Relaxed surfaces of CuV2O6 (P-1)

Miller indices refer to the conventional cell with roughly a = 3.7 Å, b = 5.0 Å, c = 6.8 Å, alpha = 76.7°, beta = 85.4°, gamma = 74.0°. A slab's termination, or an adsorbate's site, needn't be the most stable one. Unless it was free, the lattice is the bulk crystal's, which may come from another functional.

A (101) slab with H added as an adsorbate (4 Cu, 1 H, 24 O and 8 V atoms, net moment 0.5 μB), relaxed in r2SCAN with the first 26 atoms held:
37
Lattice="4.9059 0 0 0.4323 7.3768 0 0 0 25.7293" pbc="T T F"
O 3.467 2.202 5.918
O 0.529 4.385 6.252
O 5.054 7.125 6.409
V 4.057 3.614 6.787
Cu 1.54 5.927 6.845
V 3.655 0.829 7.181
O 2.158 0.134 7.302
O 2.94 4.754 7.264
O 4.339 2.518 8.149
O 4.307 0.369 8.999
O 1 5.303 9.493
O 1.586 2.601 9.712
V 4.952 2.019 9.881
Cu 2.488 4.207 10.12
V 4.959 6.417 10.284
O 3.432 5.804 10.457
O 4.006 3.121 10.696
O 0.227 0.71 11.159
O 0.706 5.991 12.053
O 1.833 3.581 12.516
O 2.407 0.897 12.755
V 0.88 0.284 12.928
Cu 3.351 2.495 13.092
V 0.887 4.682 13.331
O 4.253 4.1 13.501
O 4.839 1.398 13.719
O 1.448 6.33 14.26
O 1.659 4.118 15.067
V 1.975 6.018 16.054
O 3.524 6.525 16.083
Cu 4.003 0.914 16.476
V 1.392 3.323 16.59
O 4.762 2.796 16.717
O 1.144 7.333 16.716
H 1.667 1.052 16.933
O 2.338 1.826 16.898
O 1.737 4.779 17.46

A (101) slab (4 Cu, 24 O and 8 V atoms), relaxed in r2SCAN with the first 26 atoms held:
36
Lattice="4.9059 0 0 0.4323 7.3768 0 0 0 25.7293" pbc="T T F"
O 3.467 2.202 5.918
O 0.529 4.385 6.252
O 5.054 7.125 6.409
V 4.057 3.614 6.787
Cu 1.54 5.927 6.845
V 3.655 0.829 7.181
O 2.158 0.134 7.302
O 2.94 4.754 7.264
O 4.339 2.518 8.149
O 4.307 0.369 8.999
O 1 5.303 9.493
O 1.586 2.601 9.712
V 4.952 2.019 9.881
Cu 2.488 4.207 10.12
V 4.959 6.417 10.284
O 3.432 5.804 10.457
O 4.006 3.121 10.696
O 0.227 0.71 11.159
O 0.706 5.991 12.053
O 1.833 3.581 12.516
O 2.407 0.897 12.755
V 0.88 0.284 12.928
Cu 3.351 2.495 13.092
V 0.887 4.682 13.331
O 4.253 4.1 13.501
O 4.839 1.398 13.719
O 1.531 6.333 14.214
O 1.499 4.184 15.065
O 3.68 6.569 15.911
O 2.899 1.95 15.952
V 2.183 5.874 16.032
Cu 4.299 0.777 16.369
V 1.781 3.089 16.428
O 1.216 6.956 16.802
O 0.403 2.318 16.962
O 2.371 4.501 17.296

A (101) slab (4 Cu, 24 O and 8 V atoms), relaxed in HSE06+D4 with the first 26 atoms held:
36
Lattice="4.9059 0 0 0.4323 7.3768 0 0 0 25.7293" pbc="T T F"
O 3.467 2.202 5.918
O 0.529 4.385 6.252
O 5.054 7.125 6.409
V 4.057 3.614 6.787
Cu 1.54 5.927 6.845
V 3.655 0.829 7.181
O 2.158 0.134 7.302
O 2.94 4.754 7.264
O 4.339 2.518 8.149
O 4.307 0.369 8.999
O 1 5.303 9.493
O 1.586 2.601 9.712
V 4.952 2.019 9.881
Cu 2.488 4.207 10.12
V 4.959 6.417 10.284
O 3.432 5.804 10.457
O 4.006 3.121 10.696
O 0.227 0.71 11.159
O 0.706 5.991 12.053
O 1.833 3.581 12.516
O 2.407 0.897 12.755
V 0.88 0.284 12.928
Cu 3.351 2.495 13.092
V 0.887 4.682 13.331
O 4.253 4.1 13.501
O 4.839 1.398 13.719
O 1.527 6.33 14.192
O 1.496 4.204 15.05
O 2.887 1.99 15.936
O 3.646 6.574 15.888
V 2.172 5.883 16.005
Cu 4.288 0.794 16.338
V 1.777 3.113 16.404
O 1.21 6.948 16.759
O 0.418 2.345 16.925
O 2.36 4.516 17.263
